Relaxed structures: C2/m CuAl(001) on R-3m RbLaS2(0001)

4 cells of CuAl(001) on 6 of RbLaS2(0001), with [1-30] along [1-210]; the film is strained by +4.0% and −4.9% in the plane and +0.4% along its normal. The learned potential PET-MAD placed the film on the substrate, for up to three pairs of terminations. DFT then relaxed up to 6 Å on each side of the interface, with the rest of the substrate held and the rest of the film rigid, and the same atoms of each slab alone.

The strained slab of C2/m CuAl(001) alone (60 Al and 60 Cu atoms), relaxed in r2SCAN+rVV10:
120
Lattice="-8.5906 0 0 -2.1476 -11.1595 0 0 0 28.8" pbc="T T F"
Cu -9.287 -8.643 6.629
Cu -6.603 -5.853 6.63
Cu -3.919 -3.063 6.63
Cu -1.234 -0.273 6.63
Cu -9.596 -11.002 6.684
Cu -6.911 -8.213 6.684
Cu -4.227 -5.423 6.684
Cu -1.543 -2.633 6.684
Al -2.723 -9.415 7.726
Al -8.629 -6.626 7.727
Al -5.945 -3.836 7.727
Al -3.26 -1.046 7.727
Al -7.604 -10.2 7.798
Al -4.919 -7.41 7.798
Al -2.235 -4.621 7.798
Al -8.141 -1.831 7.797
Cu -5.154 -9.815 7.913
Cu -2.47 -7.026 7.914
Cu -8.376 -4.236 7.914
Cu -5.691 -1.446 7.913
Cu -9.393 -8.55 9.177
Cu -6.708 -5.76 9.178
Cu -4.024 -2.97 9.177
Cu -1.339 -0.18 9.177
Cu -9.477 -11.104 9.269
Cu -6.793 -8.314 9.269
Cu -4.108 -5.524 9.269
Cu -1.423 -2.734 9.269
Al -5.2 -9.755 10.434
Al -2.515 -6.965 10.435
Al -8.421 -4.176 10.435
Al -5.737 -1.386 10.434
Al -2.35 -9.752 10.652
Al -8.256 -6.962 10.652
Al -5.571 -4.172 10.652
Al -2.887 -1.382 10.652
Al -8.054 -9.773 10.925
Al -5.369 -6.983 10.926
Al -2.684 -4.193 10.926
Al -8.591 -1.403 10.925
Cu -3.773 -8.434 12.107
Cu -1.088 -5.644 12.107
Cu -6.994 -2.854 12.107
Cu -4.309 -0.065 12.107
Cu -3.885 -10.969 12.236
Cu -9.791 -8.179 12.236
Cu -7.106 -5.389 12.236
Cu -4.422 -2.6 12.236
Al -1.948 -10.116 13.531
Cu -8.09 -9.736 13.502
Al -5.645 -9.354 13.471
Al -7.854 -7.326 13.531
Cu -5.405 -6.946 13.502
Al -2.96 -6.564 13.471
Al -5.169 -4.536 13.531
Cu -2.721 -4.157 13.502
Al -8.866 -3.775 13.471
Al -2.485 -1.746 13.531
Cu -8.627 -1.367 13.502
Al -6.182 -0.985 13.471
Cu -3.708 -8.499 14.768
Cu -9.614 -5.709 14.768
Cu -6.929 -2.92 14.768
Cu -4.245 -0.13 14.768
Cu -3.821 -11.034 14.893
Cu -9.727 -8.244 14.893
Cu -7.042 -5.454 14.893
Cu -4.358 -2.664 14.893
Al -8.111 -9.698 16.055
Al -5.427 -6.908 16.055
Al -2.742 -4.118 16.055
Al -8.648 -1.328 16.055
Al -5.258 -9.707 16.317
Al -2.574 -6.918 16.317
Al -8.479 -4.128 16.317
Al -5.795 -1.338 16.317
Al -2.406 -9.718 16.583
Al -8.312 -6.929 16.583
Al -5.628 -4.139 16.583
Al -2.943 -1.349 16.583
Cu -6.687 -8.384 17.739
Cu -4.002 -5.595 17.739
Cu -1.318 -2.805 17.739
Cu -7.224 -0.015 17.739
Cu -6.807 -10.905 17.829
Cu -4.122 -8.115 17.829
Cu -1.438 -5.325 17.829
Cu -7.343 -2.535 17.829
Al -4.859 -10.06 19.15
Cu -2.419 -9.674 19.07
Al -8.561 -9.294 19.121
Al -2.174 -7.27 19.15
Cu -8.325 -6.884 19.07
Al -5.877 -6.504 19.121
Al -8.08 -4.48 19.15
Cu -5.64 -4.095 19.07
Al -3.192 -3.714 19.121
Al -5.396 -1.69 19.15
Cu -2.955 -1.305 19.07
Al -0.508 -0.924 19.121
Cu -6.639 -8.432 20.411
Cu -3.954 -5.642 20.411
Cu -1.27 -2.853 20.411
Cu -7.176 -0.063 20.411
Cu -6.75 -10.952 20.471
Cu -4.066 -8.162 20.471
Cu -1.381 -5.372 20.471
Cu -7.287 -2.582 20.471
Al -2.397 -9.695 21.599
Al -8.303 -6.906 21.599
Al -5.619 -4.116 21.599
Al -2.934 -1.326 21.599
Al -8.174 -9.651 22.089
Al -5.244 -9.711 22.099
Al -5.49 -6.861 22.089
Al -2.56 -6.921 22.099
Al -8.466 -4.131 22.099
Al -2.805 -4.071 22.089
Al -8.711 -1.281 22.089
Al -5.781 -1.341 22.099
